Relaxed structures from a DFT study of As on N's site next to a vacancy of N in GaN (P63mc)

They can include metastable forms and reference structures, such as a clean host or a free molecule. Learned potentials proposed many of the starting structures, and made any amorphous part.

A periodic cell (AsGa150N148, charge +1), relaxed in HSE06:
299
Lattice="15.9242 0 0 -7.9621 13.7908 0 0 0 15.534" pbc="T T T"
Ga -0.028 1.784 0.004
Ga 3.202 1.752 0.01
Ga 6.378 1.813 0.004
Ga 9.554 1.844 0.001
Ga -1.591 4.598 0.003
Ga 7.96 4.604 0.011
Ga 11.14 4.597 -0.001
Ga -3.236 7.358 0
Ga 6.333 7.371 0.015
Ga 9.527 7.361 0.004
Ga -4.783 10.111 0
Ga 1.607 10.095 0.003
Ga 7.974 10.119 0.005
Ga -1.62 10.154 0.002
Ga 4.819 10.189 0.004
Ga -6.37 12.854 0.001
Ga -3.184 12.858 0.002
Ga 6.374 12.878 0.002
Ga 1.581 4.327 0.107
Ga 4.763 4.455 0.069
Ga -0.184 7.483 0.093
Ga 3.612 7.475 0.09
N 0.001 12.87 1.95
N 3.187 12.875 1.95
N -0.003 1.825 1.957
N 3.192 1.822 1.96
N 6.37 1.837 1.953
N 9.553 1.84 1.953
N 12.739 1.838 1.95
N 1.593 4.538 2.028
N -1.59 4.596 1.958
N 4.776 4.596 1.974
N 7.962 4.598 1.957
N 11.144 4.597 1.951
N -3.195 7.354 1.954
N -0.034 7.376 2.019
N 3.259 7.376 2.013
N 6.381 7.356 1.97
N 9.55 7.355 1.952
N -4.779 10.111 1.952
N -1.596 10.12 1.955
N 1.6 10.107 1.957
N 4.792 10.129 1.956
N 7.967 10.114 1.955
N -6.367 12.865 1.953
N -3.185 12.867 1.954
N 6.374 12.872 1.953
Ga 1.606 6.436 2.544
Ga 1.589 0.908 2.595
Ga 4.784 0.906 2.6
Ga 7.968 0.914 2.591
Ga 11.147 0.921 2.589
Ga 14.325 0.915 2.594
Ga 3.189 3.645 2.64
Ga -0.024 3.655 2.625
Ga 6.391 3.665 2.606
Ga 9.559 3.675 2.593
Ga 12.735 3.676 2.586
Ga -1.614 6.429 2.616
Ga 7.973 6.434 2.6
Ga 11.141 6.434 2.591
Ga -3.187 9.194 2.59
Ga -0.003 9.218 2.618
Ga 3.201 9.22 2.615
Ga 6.377 9.204 2.598
Ga 9.557 9.194 2.593
Ga -4.776 11.947 2.592
Ga -1.591 11.955 2.594
Ga 1.597 11.954 2.584
Ga 4.781 11.966 2.595
Ga 7.963 11.953 2.593
Ga 4.812 6.433 2.651
N 1.593 0.915 4.544
N 4.782 0.915 4.547
N 7.964 0.919 4.542
N 11.146 0.921 4.541
N 14.329 0.918 4.544
N 6.376 3.672 4.548
N 9.554 3.677 4.543
N 12.734 3.675 4.538
N 1.6 6.435 4.517
N 7.966 6.433 4.549
N 11.144 6.434 4.542
N -3.186 9.194 4.541
N 6.374 9.194 4.546
N 9.556 9.193 4.544
N -4.776 11.95 4.543
N -1.591 11.954 4.543
N 1.594 11.957 4.536
N 4.778 11.958 4.544
N 7.962 11.952 4.543
N -0.009 3.669 4.564
N 3.197 3.667 4.571
N -1.601 6.431 4.558
N 4.793 6.425 4.581
N 0.001 9.205 4.558
N 3.19 9.203 4.559
Ga -0.002 1.828 5.184
Ga 3.187 1.822 5.188
Ga 6.374 1.831 5.185
Ga 9.556 1.838 5.18
Ga 12.737 1.839 5.179
Ga -1.604 4.592 5.183
Ga 1.59 4.598 5.167
Ga 4.789 4.585 5.197
Ga 7.968 4.595 5.185
Ga 11.146 4.596 5.179
Ga -3.192 7.358 5.18
Ga 0.002 7.354 5.161
Ga 3.185 7.356 5.171
Ga 6.384 7.36 5.191
Ga 9.558 7.356 5.182
Ga -4.777 10.112 5.179
Ga -1.598 10.117 5.181
Ga 1.594 10.125 5.178
Ga 4.786 10.122 5.18
Ga 7.967 10.115 5.18
Ga -6.368 12.867 5.18
Ga -3.184 12.866 5.182
Ga 0.002 12.871 5.178
Ga 3.185 12.875 5.178
Ga 6.371 12.872 5.181
N 0 1.829 7.13
N 3.186 1.827 7.133
N 6.371 1.836 7.136
N 9.554 1.839 7.132
N 12.738 1.839 7.131
N -1.602 4.592 7.126
N 1.592 4.593 7.123
N 4.786 4.59 7.14
N 7.963 4.596 7.137
N 11.145 4.597 7.132
N -3.193 7.358 7.128
N -0.003 7.356 7.118
N 3.187 7.357 7.129
N 6.379 7.36 7.139
N 9.555 7.356 7.133
N -4.778 10.113 7.131
N -1.6 10.117 7.128
N 1.592 10.124 7.122
N 4.786 10.121 7.127
N 7.966 10.115 7.131
N -6.369 12.868 7.131
N -3.185 12.869 7.133
N 0 12.872 7.131
N 3.184 12.874 7.13
N 6.371 12.872 7.131
Ga -0.011 3.669 7.743
Ga 3.188 3.666 7.743
Ga -1.603 6.433 7.743
Ga 1.587 6.434 7.741
Ga 4.787 6.433 7.744
Ga -0.002 9.204 7.742
Ga 3.186 9.211 7.737
Ga 1.591 0.913 7.767
Ga 4.78 0.913 7.77
Ga 7.964 0.917 7.769
Ga 11.146 0.921 7.767
Ga 14.328 0.918 7.766
Ga 6.377 3.671 7.771
Ga 9.557 3.676 7.769
Ga 12.734 3.675 7.769
Ga 7.97 6.434 7.766
Ga 11.146 6.435 7.768
Ga -3.187 9.195 7.766
Ga 6.374 9.203 7.762
Ga 9.556 9.195 7.767
Ga -4.777 11.95 7.767
Ga -1.592 11.953 7.767
Ga 1.592 11.958 7.768
Ga 4.778 11.959 7.765
Ga 7.963 11.953 7.766
N 1.591 0.917 9.719
N 4.78 0.916 9.722
N 7.962 0.92 9.723
N 11.145 0.922 9.72
N 14.327 0.919 9.718
N -0.019 3.664 9.689
N 3.197 3.661 9.694
N 6.372 3.674 9.729
N 9.552 3.678 9.723
N 12.735 3.677 9.722
N -1.613 6.428 9.69
N 1.586 6.433 9.704
N 4.794 6.429 9.705
N 7.967 6.434 9.722
N 11.141 6.435 9.721
N -3.186 9.193 9.718
N -0.002 9.214 9.69
N 3.187 9.224 9.684
N 6.371 9.201 9.716
N 9.554 9.194 9.721
N -4.778 11.95 9.719
N -1.592 11.955 9.719
N 1.592 11.956 9.72
N 4.777 11.96 9.716
N 7.962 11.953 9.718
Ga 3.197 7.386 10.242
Ga -0.005 1.833 10.348
Ga 3.185 1.826 10.35
Ga -1.596 4.597 10.346
Ga 1.585 4.557 10.275
Ga 4.774 4.583 10.32
Ga -0.039 7.375 10.278
Ga 6.387 7.368 10.32
Ga -1.596 10.117 10.349
Ga 1.589 10.118 10.346
Ga 4.779 10.126 10.345
Ga 6.371 1.832 10.357
Ga 9.554 1.839 10.355
Ga 12.737 1.84 10.355
Ga 7.966 4.596 10.357
Ga 11.146 4.597 10.357
Ga -3.192 7.355 10.351
Ga 9.557 7.358 10.357
Ga -4.777 10.113 10.354
Ga 7.967 10.119 10.353
Ga -6.369 12.869 10.353
Ga -3.185 12.867 10.353
Ga 0 12.871 10.355
Ga 3.183 12.876 10.354
Ga 6.37 12.874 10.351
N 1.589 4.54 12.209
N -0.047 7.38 12.214
N 3.213 7.4 12.19
N -0.002 1.831 12.301
N 3.187 1.832 12.305
N 6.366 1.844 12.314
N 9.551 1.843 12.309
N 12.737 1.842 12.308
N -1.588 4.601 12.307
N 4.764 4.603 12.322
N 7.954 4.601 12.314
N 11.143 4.598 12.311
N -3.195 7.355 12.305
N 6.375 7.368 12.306
N 9.543 7.355 12.312
N -4.78 10.111 12.307
N -1.596 10.116 12.302
N 1.594 10.106 12.308
N 4.783 10.125 12.298
N 7.963 10.115 12.307
N -6.368 12.868 12.306
N -3.186 12.868 12.305
N 0.001 12.871 12.309
N 3.181 12.875 12.307
N 6.373 12.873 12.302
Ga 1.577 6.429 12.607
Ga 4.765 6.46 12.72
Ga 1.588 0.912 12.938
Ga 4.778 0.91 12.94
Ga 7.964 0.918 12.942
Ga 11.145 0.923 12.943
Ga 14.327 0.918 12.937
Ga -0.001 3.669 12.933
Ga 3.16 3.665 12.933
Ga 6.372 3.676 12.941
Ga 9.554 3.678 12.945
Ga 12.74 3.681 12.944
Ga -1.596 6.443 12.935
Ga 7.962 6.434 12.948
Ga 11.139 6.436 12.942
Ga -3.187 9.194 12.941
Ga -0.007 9.192 12.936
Ga 3.196 9.209 12.939
Ga 6.37 9.219 12.945
Ga 9.554 9.196 12.943
Ga -4.777 11.949 12.942
Ga 1.593 11.95 12.945
Ga -1.593 11.952 12.939
Ga 4.778 11.966 12.936
Ga 7.962 11.955 12.941
N 1.588 0.9 14.897
N 4.796 0.894 14.894
N 7.967 0.921 14.896
N 11.14 0.929 14.895
N 14.313 0.906 14.89
N -0.035 3.602 14.893
N 3.218 3.585 14.896
N 6.361 3.688 14.9
N 9.54 3.685 14.899
N 12.735 3.683 14.898
N -1.648 6.444 14.897
N 7.909 6.441 14.902
N 11.106 6.435 14.895
As 1.722 6.451 14.874
N -3.194 9.197 14.897
N 6.378 9.209 14.898
N 9.55 9.192 14.896
N -0.037 9.261 14.893
N 3.265 9.254 14.895
N -4.777 11.947 14.896
N 1.601 11.944 14.899
N -1.596 11.972 14.891
N 4.787 11.993 14.887
N 7.96 11.95 14.896
Ga 12.734 1.842 15.531
Ga 0.007 12.865 15.531
Ga 3.183 12.882 15.531

A periodic cell (AsGa150N148, charge -1), relaxed in HSE06:
299
Lattice="15.9242 0 0 -7.9621 13.7908 0 0 0 15.534" pbc="T T T"
Ga 0 1.803 0.007
Ga 3.188 1.816 0.005
Ga 12.735 1.816 0.005
Ga -1.621 4.498 0.036
Ga 1.621 4.498 0.036
Ga 4.775 4.589 0.001
Ga 7.962 4.595 -0.001
Ga 11.149 4.589 0.001
Ga -3.178 7.34 0.005
Ga 3.178 7.34 0.005
Ga -1.773 10.202 0.035
Ga 1.772 10.202 0.035
Ga 0 7.052 0.129
N 6.368 1.84 1.949
N 9.556 1.84 1.949
N -4.79 10.11 1.949
N 4.789 10.11 1.949
N -3.194 12.875 1.946
N 0 12.873 1.938
N 3.193 12.875 1.946
N 0 1.818 1.964
N 3.183 1.826 1.96
N 12.74 1.826 1.96
N -1.596 4.557 1.99
N 1.595 4.557 1.99
N 4.775 4.59 1.959
N 7.962 4.595 1.955
N 11.148 4.59 1.959
N -3.189 7.35 1.968
N 0 7.296 2.044
N 3.188 7.35 1.968
N 6.371 7.349 1.951
N 9.553 7.349 1.951
N -1.622 10.126 1.973
N 1.622 10.126 1.973
N 7.962 10.107 1.953
N -6.373 12.863 1.952
N 6.372 12.863 1.952
Ga 0 9.183 2.54
Ga 1.593 0.907 2.595
Ga 4.778 0.919 2.589
Ga 7.962 0.923 2.576
Ga 11.146 0.919 2.589
Ga 14.331 0.907 2.595
Ga 0 3.652 2.618
Ga 3.193 3.66 2.609
Ga 6.37 3.677 2.59
Ga 9.554 3.677 2.59
Ga 12.73 3.66 2.609
Ga -1.617 6.402 2.618
Ga 1.617 6.402 2.618
Ga 4.781 6.431 2.592
Ga 7.962 6.434 2.59
Ga 11.143 6.431 2.592
Ga -3.205 9.183 2.596
Ga 3.204 9.183 2.596
Ga 6.374 9.186 2.59
Ga 9.549 9.186 2.59
Ga -4.781 11.947 2.583
Ga 4.78 11.947 2.583
Ga 7.962 11.944 2.589
Ga -1.597 11.968 2.583
Ga 1.596 11.968 2.583
N 1.592 0.918 4.548
N 4.776 0.929 4.54
N 7.962 0.935 4.529
N 11.148 0.929 4.54
N 14.331 0.918 4.548
N 6.369 3.684 4.545
N 9.554 3.684 4.545
N 4.781 6.435 4.546
N 7.962 6.438 4.546
N 11.142 6.435 4.546
N -3.199 9.189 4.539
N 0 9.203 4.507
N 3.198 9.189 4.539
N 6.373 9.191 4.543
N 9.551 9.191 4.543
N 7.962 11.95 4.543
N -4.781 11.953 4.535
N -1.596 11.974 4.526
N 1.596 11.974 4.526
N 4.78 11.953 4.535
N 0 3.672 4.568
N 3.188 3.677 4.56
N 12.735 3.677 4.56
N -1.604 6.427 4.56
N 1.603 6.427 4.56
Ga -1.602 10.125 5.131
Ga 1.601 10.125 5.131
Ga 0 1.834 5.191
Ga 3.183 1.841 5.187
Ga 6.369 1.846 5.176
Ga 9.554 1.846 5.176
Ga 12.74 1.841 5.187
Ga -1.594 4.595 5.199
Ga 1.593 4.595 5.199
Ga 4.778 4.601 5.19
Ga 7.962 4.601 5.183
Ga 11.145 4.601 5.19
Ga -3.189 7.352 5.185
Ga 0 7.358 5.152
Ga 3.188 7.352 5.185
Ga 6.369 7.354 5.187
Ga 9.555 7.354 5.187
Ga -4.784 10.116 5.175
Ga 4.783 10.116 5.175
Ga 7.962 10.111 5.181
Ga -6.371 12.87 5.18
Ga -3.193 12.881 5.167
Ga 0 12.888 5.156
Ga 3.192 12.881 5.167
Ga 6.37 12.87 5.18
N 0 1.843 7.14
N 3.177 1.852 7.136
N 6.366 1.854 7.128
N 9.557 1.854 7.128
N 12.746 1.852 7.136
N -1.587 4.613 7.147
N 1.587 4.613 7.147
N 4.774 4.609 7.141
N 7.962 4.606 7.136
N 11.15 4.609 7.141
N -3.18 7.357 7.131
N 0 7.383 7.098
N 3.179 7.357 7.131
N 6.365 7.357 7.141
N 9.559 7.357 7.141
N -4.788 10.122 7.122
N -1.623 10.149 7.069
N 1.622 10.149 7.069
N 4.787 10.122 7.122
N 7.962 10.115 7.132
N -6.373 12.876 7.131
N -3.202 12.895 7.113
N 0 12.899 7.099
N 3.201 12.895 7.113
N 6.372 12.876 7.131
Ga -3.19 9.199 7.738
Ga 3.189 9.199 7.738
Ga 0 9.251 7.653
Ga -1.598 11.984 7.72
Ga 1.597 11.984 7.72
Ga 1.591 0.923 7.773
Ga 4.772 0.936 7.766
Ga 7.962 0.938 7.761
Ga 11.152 0.936 7.766
Ga 14.332 0.923 7.773
Ga 0 3.684 7.781
Ga 3.177 3.693 7.778
Ga 6.366 3.691 7.773
Ga 9.557 3.691 7.773
Ga 12.746 3.693 7.778
Ga 4.764 6.447 7.788
Ga 7.962 6.444 7.778
Ga 11.159 6.447 7.788
Ga -1.572 6.461 7.78
Ga 1.571 6.461 7.78
Ga 6.369 9.197 7.771
Ga 9.554 9.197 7.771
Ga -4.778 11.958 7.763
Ga 4.777 11.958 7.763
Ga 7.962 11.954 7.768
N 0 9.362 9.538
N 1.591 0.919 9.722
N 4.768 0.949 9.714
N 11.156 0.949 9.714
N 14.332 0.919 9.722
N 7.962 0.953 9.712
N 0 3.675 9.725
N 3.172 3.697 9.725
N 6.363 3.698 9.724
N 9.56 3.698 9.724
N 12.752 3.697 9.725
N 7.962 6.449 9.731
N -1.544 6.47 9.733
N 1.543 6.47 9.733
N 4.748 6.453 9.742
N 11.175 6.453 9.742
N -3.196 9.192 9.681
N 3.195 9.192 9.681
N 6.368 9.196 9.721
N 9.555 9.196 9.721
N -4.777 11.956 9.713
N -1.607 12.032 9.659
N 1.606 12.032 9.659
N 4.776 11.956 9.713
N 7.962 11.951 9.719
Ga -1.628 10.188 10.23
Ga 1.627 10.188 10.23
Ga -3.195 12.9 10.346
Ga 0 12.898 10.329
Ga 3.194 12.9 10.346
Ga 0 1.839 10.362
Ga 3.174 1.857 10.358
Ga 6.365 1.858 10.354
Ga 9.559 1.858 10.354
Ga 12.749 1.857 10.358
Ga -1.574 4.622 10.373
Ga 1.573 4.622 10.373
Ga 4.763 4.611 10.366
Ga 7.962 4.608 10.361
Ga 11.16 4.611 10.366
Ga -3.129 7.365 10.391
Ga 3.128 7.365 10.391
Ga 6.354 7.358 10.366
Ga 9.57 7.358 10.366
Ga 0 7.542 10.379
Ga -4.77 10.112 10.351
Ga 4.769 10.112 10.351
Ga 7.962 10.11 10.356
Ga -6.369 12.869 10.355
Ga 6.368 12.869 10.355
N -1.652 10.189 12.162
N 1.652 10.189 12.162
N 0 1.789 12.312
N 3.185 1.819 12.307
N 12.738 1.819 12.307
N 6.367 1.851 12.307
N 9.556 1.851 12.307
N -1.599 4.514 12.309
N 1.598 4.514 12.309
N 4.767 4.598 12.317
N 7.962 4.601 12.311
N 11.157 4.598 12.317
N -3.037 7.319 12.349
N 3.036 7.319 12.349
N 6.337 7.341 12.318
N 9.586 7.341 12.318
Ga 0 9.09 12.305
N -4.766 10.091 12.302
N 4.765 10.091 12.302
N 7.962 10.095 12.306
N -6.367 12.847 12.307
N 6.366 12.847 12.307
N -3.192 12.884 12.296
N 0 12.889 12.288
N 3.191 12.884 12.296
Ga 1.599 0.895 12.943
Ga 4.778 0.919 12.938
Ga 7.962 0.929 12.936
Ga 11.145 0.919 12.938
Ga 14.325 0.895 12.943
Ga 0 3.625 12.948
Ga 3.186 3.656 12.948
Ga 6.365 3.69 12.946
Ga 9.559 3.69 12.946
Ga 12.738 3.656 12.948
Ga 7.962 6.439 12.943
Ga -3.131 9.182 12.921
Ga 3.131 9.182 12.921
Ga 6.359 9.183 12.939
Ga 9.564 9.183 12.939
Ga -4.766 11.933 12.932
Ga 4.765 11.933 12.932
Ga 7.962 11.934 12.94
Ga -1.591 11.953 12.913
Ga 1.59 11.953 12.913
Ga -1.327 6.335 13.032
Ga 1.326 6.335 13.032
Ga 4.697 6.439 12.95
Ga 11.226 6.439 12.95
As 0 9.083 14.643
N 1.596 0.899 14.9
N 4.777 0.93 14.891
N 7.962 0.922 14.891
N 11.147 0.93 14.891
N 14.328 0.899 14.9
N 0 3.63 14.915
N 3.209 3.631 14.903
N 12.714 3.631 14.903
N 6.372 3.678 14.9
N 9.551 3.678 14.9
N 4.775 6.426 14.903
N 7.962 6.429 14.897
N 11.148 6.426 14.903
N -3.267 9.184 14.887
N 3.266 9.184 14.887
N 6.392 9.18 14.892
N 9.531 9.18 14.892
N -4.786 11.946 14.892
N 4.785 11.946 14.892
N 7.962 11.939 14.896
N -1.631 12.007 14.879
N 1.631 12.007 14.879
N -1.652 6.306 14.993
N 1.651 6.306 14.993
Ga 6.37 1.839 15.527
Ga 9.553 1.839 15.527
Ga 6.367 7.344 15.526
Ga 9.556 7.344 15.526
Ga -4.824 10.105 15.525
Ga 4.824 10.105 15.525
Ga 7.962 10.102 15.532
Ga -6.374 12.858 15.53
Ga -3.21 12.9 15.523
Ga 0 12.865 15.514
Ga 3.209 12.9 15.523
Ga 6.373 12.858 15.53

A periodic cell (AsGa150N148, charge +1), relaxed in DD-r2SCAN (18.4% exact exchange):
299
Lattice="15.8551 0 0 -7.9275 13.7309 0 0 0 15.4707" pbc="T T T"
Ga 3.188 1.745 0.011
Ga -0.028 1.777 0.005
Ga 6.35 1.806 0.004
Ga 9.512 1.837 0.002
Ga -1.584 4.579 0.003
Ga 7.926 4.585 0.011
Ga 11.092 4.578 -0.001
Ga -3.223 7.326 0.001
Ga 6.299 7.337 0.014
Ga 9.483 7.329 0.004
Ga -4.763 10.067 0.001
Ga -1.613 10.111 0.002
Ga 1.601 10.051 0.003
Ga 4.798 10.145 0.005
Ga 7.939 10.074 0.006
Ga -6.343 12.798 0.002
Ga -3.17 12.802 0.003
Ga 6.346 12.823 0.002
Ga 1.574 4.31 0.106
Ga 4.742 4.437 0.07
Ga 3.598 7.438 0.088
Ga -0.182 7.451 0.093
N -0.003 1.818 1.949
N 6.342 1.83 1.945
N 9.512 1.833 1.945
N 12.683 1.831 1.942
N -1.584 4.577 1.949
N 7.927 4.578 1.949
N 11.095 4.578 1.943
N -3.181 7.323 1.946
N 9.508 7.324 1.945
N -4.758 10.068 1.944
N -1.59 10.076 1.947
N 1.593 10.063 1.948
N 4.771 10.086 1.948
N 7.932 10.071 1.947
N -6.34 12.81 1.945
N -3.171 12.811 1.946
N 0.001 12.815 1.941
N 3.173 12.819 1.942
N 6.346 12.817 1.945
N 3.178 1.815 1.952
N 1.586 4.519 2.02
N 4.755 4.576 1.966
N -0.033 7.345 2.011
N 3.245 7.344 2.005
N 6.353 7.324 1.962
Ga 1.599 6.409 2.536
Ga 1.582 0.904 2.585
Ga 4.763 0.902 2.59
Ga 7.933 0.911 2.581
Ga 11.098 0.918 2.579
Ga 14.263 0.911 2.584
Ga -0.024 3.639 2.615
Ga 3.175 3.63 2.63
Ga 6.362 3.65 2.596
Ga 9.517 3.66 2.583
Ga 12.679 3.66 2.576
Ga -1.607 6.401 2.606
Ga 4.791 6.406 2.643
Ga 7.938 6.407 2.59
Ga 11.093 6.407 2.581
Ga -3.173 9.155 2.58
Ga -0.003 9.178 2.607
Ga 3.187 9.18 2.604
Ga 6.349 9.164 2.587
Ga 9.515 9.155 2.583
Ga -4.756 11.896 2.582
Ga -1.585 11.903 2.584
Ga 1.589 11.903 2.573
Ga 4.76 11.914 2.585
Ga 7.929 11.901 2.583
N 1.586 0.912 4.526
N 4.761 0.911 4.529
N 7.929 0.915 4.523
N 11.097 0.917 4.522
N 14.266 0.914 4.525
N -0.009 3.654 4.546
N 6.348 3.657 4.53
N 9.512 3.661 4.525
N 12.678 3.66 4.519
N -1.594 6.403 4.54
N 1.593 6.408 4.5
N 7.931 6.406 4.53
N 11.095 6.407 4.523
N -3.172 9.155 4.522
N 0 9.165 4.54
N 3.176 9.163 4.54
N 6.346 9.154 4.528
N 9.514 9.153 4.525
N -4.755 11.899 4.525
N -1.584 11.903 4.525
N 1.587 11.906 4.517
N 4.757 11.906 4.525
N 7.928 11.901 4.525
N 3.183 3.651 4.553
N 4.772 6.398 4.563
Ga 1.583 4.579 5.147
Ga 0.002 7.323 5.14
Ga -0.002 1.82 5.163
Ga 3.172 1.814 5.167
Ga 6.346 1.824 5.164
Ga 9.514 1.83 5.159
Ga 12.681 1.831 5.158
Ga -1.598 4.572 5.162
Ga 4.768 4.566 5.177
Ga 7.933 4.576 5.164
Ga 11.098 4.577 5.159
Ga -3.178 7.326 5.159
Ga 3.171 7.325 5.152
Ga 6.356 7.329 5.171
Ga 9.517 7.324 5.161
Ga -4.756 10.069 5.159
Ga -1.592 10.074 5.16
Ga 1.587 10.082 5.158
Ga 4.765 10.079 5.159
Ga 7.932 10.072 5.159
Ga -6.341 12.811 5.16
Ga -3.17 12.811 5.162
Ga 0.002 12.816 5.158
Ga 3.17 12.82 5.157
Ga 6.343 12.817 5.16
N -0.001 1.821 7.101
N 3.172 1.819 7.104
N 6.343 1.829 7.107
N 9.512 1.832 7.103
N 12.682 1.831 7.102
N -1.595 4.573 7.097
N 1.585 4.573 7.094
N 4.765 4.57 7.111
N 7.928 4.576 7.108
N 11.096 4.578 7.103
N -3.18 7.327 7.099
N -0.003 7.325 7.089
N 3.173 7.326 7.101
N 6.351 7.328 7.11
N 9.513 7.324 7.104
N -4.758 10.07 7.102
N -1.593 10.074 7.099
N 1.584 10.081 7.093
N 4.765 10.078 7.098
N 7.931 10.071 7.102
N -6.341 12.813 7.102
N -3.171 12.814 7.104
N 0 12.817 7.102
N 3.17 12.819 7.101
N 6.343 12.817 7.102
Ga 1.583 0.909 7.736
Ga 4.759 0.91 7.739
Ga 7.93 0.914 7.738
Ga 11.098 0.917 7.736
Ga 14.266 0.915 7.735
Ga -0.012 3.654 7.712
Ga 3.174 3.651 7.713
Ga 6.35 3.655 7.741
Ga 9.515 3.66 7.738
Ga 12.679 3.66 7.738
Ga -1.596 6.405 7.712
Ga 1.579 6.407 7.711
Ga 4.766 6.406 7.714
Ga 7.935 6.407 7.735
Ga 11.097 6.407 7.737
Ga -3.174 9.155 7.735
Ga -0.002 9.164 7.711
Ga 3.172 9.172 7.706
Ga 6.346 9.163 7.731
Ga 9.515 9.155 7.736
Ga -4.757 11.898 7.736
Ga -1.585 11.901 7.735
Ga 1.585 11.906 7.736
Ga 4.757 11.908 7.734
Ga 7.928 11.902 7.734
N 3.172 9.184 9.644
N 1.584 0.913 9.68
N 4.759 0.912 9.683
N 7.927 0.916 9.683
N 11.096 0.919 9.68
N 14.264 0.915 9.678
N -0.02 3.649 9.65
N 3.183 3.646 9.655
N 6.344 3.659 9.69
N 9.51 3.663 9.683
N 12.679 3.662 9.682
N -1.607 6.4 9.651
N 1.579 6.406 9.664
N 4.773 6.402 9.667
N 7.932 6.406 9.683
N 11.093 6.407 9.682
N -3.173 9.154 9.679
N -0.002 9.174 9.651
N 6.343 9.162 9.677
N 9.512 9.154 9.681
N -4.757 11.899 9.679
N -1.586 11.904 9.679
N 1.585 11.905 9.681
N 4.756 11.909 9.677
N 7.927 11.902 9.678
Ga 1.578 4.538 10.234
Ga -0.039 7.344 10.237
Ga 3.182 7.355 10.2
Ga -0.006 1.825 10.307
Ga 3.171 1.819 10.308
Ga 6.343 1.824 10.316
Ga 9.513 1.832 10.314
Ga 12.681 1.832 10.313
Ga -1.589 4.578 10.305
Ga 4.753 4.564 10.279
Ga 7.931 4.577 10.316
Ga 11.097 4.578 10.315
Ga -3.178 7.324 10.309
Ga 6.359 7.337 10.279
Ga 9.515 7.326 10.315
Ga -4.756 10.07 10.313
Ga -1.589 10.074 10.307
Ga 1.582 10.075 10.305
Ga 4.758 10.083 10.304
Ga 7.932 10.076 10.312
Ga -6.342 12.813 10.312
Ga -3.172 12.811 10.311
Ga -0.001 12.816 10.314
Ga 3.169 12.821 10.312
Ga 6.343 12.819 10.309
N 3.199 7.369 12.14
N 1.582 4.521 12.159
N -0.047 7.349 12.165
N 4.762 10.082 12.248
N -0.002 1.824 12.251
N 3.173 1.824 12.255
N 6.338 1.836 12.264
N 9.509 1.835 12.259
N 12.682 1.835 12.258
N -1.582 4.581 12.257
N 4.743 4.584 12.273
N 7.919 4.581 12.264
N 11.094 4.579 12.261
N -3.182 7.324 12.255
N 6.347 7.337 12.256
N 9.501 7.324 12.262
N -4.76 10.068 12.257
N -1.59 10.073 12.252
N 1.587 10.063 12.258
N 7.928 10.072 12.256
N -6.341 12.812 12.257
N -3.173 12.813 12.255
N 0 12.816 12.259
N 3.167 12.82 12.257
N 6.345 12.818 12.252
Ga 1.57 6.402 12.558
Ga 4.744 6.433 12.666
Ga 1.581 0.909 12.886
Ga 4.757 0.906 12.888
Ga 7.93 0.914 12.89
Ga 11.096 0.92 12.891
Ga 14.265 0.915 12.885
Ga 3.146 3.648 12.881
Ga -0.001 3.653 12.881
Ga 6.344 3.66 12.889
Ga 9.512 3.662 12.893
Ga 12.684 3.666 12.892
Ga -1.59 6.416 12.883
Ga 7.927 6.407 12.896
Ga 11.091 6.409 12.89
Ga -3.173 9.155 12.889
Ga -0.007 9.153 12.883
Ga 3.182 9.17 12.887
Ga 6.342 9.18 12.893
Ga 9.512 9.156 12.891
Ga -4.757 11.897 12.89
Ga -1.587 11.901 12.887
Ga 1.586 11.898 12.893
Ga 4.757 11.915 12.883
Ga 7.927 11.904 12.889
N 1.581 0.897 14.836
N 4.775 0.891 14.833
N 7.932 0.917 14.835
N 11.091 0.925 14.835
N 14.251 0.903 14.829
N -0.035 3.587 14.833
N 3.205 3.569 14.836
N 6.333 3.672 14.84
N 9.498 3.669 14.838
N 12.679 3.668 14.838
N -1.64 6.417 14.836
As 1.715 6.423 14.815
N 7.872 6.414 14.841
N 11.056 6.407 14.835
N -3.18 9.158 14.837
N -0.037 9.221 14.833
N 3.251 9.213 14.834
N 6.35 9.169 14.838
N 9.508 9.152 14.836
N -4.757 11.895 14.836
N -1.589 11.92 14.83
N 1.594 11.892 14.838
N 4.765 11.941 14.826
N 7.925 11.898 14.835
Ga 12.678 1.835 15.468
Ga 0.007 12.81 15.468
Ga 3.169 12.827 15.468
